Relaxed point defects in Tb5Ni2In (I4/mcm)

Each is one defect in a periodic cell, named by the atoms that it adds and removes. Nearby atoms may have rearranged, and its site needn't be the most stable one. Unless it was free, the lattice is the bulk crystal's, which may come from another functional.

One interstitial H atom (HIn2Ni4Tb10), relaxed in r2SCAN with the lattice free:
17
Lattice="-7.7111 0 0 -7.7111 -7.7111 0 19.2777 19.2777 6.6468" pbc="T T T"
Ni -6.727 -4.838 0.02
Ni -8.683 -2.881 0.02
Tb -2.641 -1.212 1.75
Tb -5.058 1.205 1.75
Tb -1.217 2.629 1.841
Tb 1.229 5.075 1.841
In -3.849 3.852 3.323
H 0.006 3.852 3.323
In 0.006 7.707 3.323
Tb 8.94 10.34 4.804
Tb 6.494 12.786 4.804
Tb 2.653 6.499 4.896
Tb 5.07 8.916 4.896
Ni 8.696 12.541 6.625
Tb 7.717 15.418 6.646
Ni 14.45 18.296 6.625
Tb 11.573 19.274 6.646
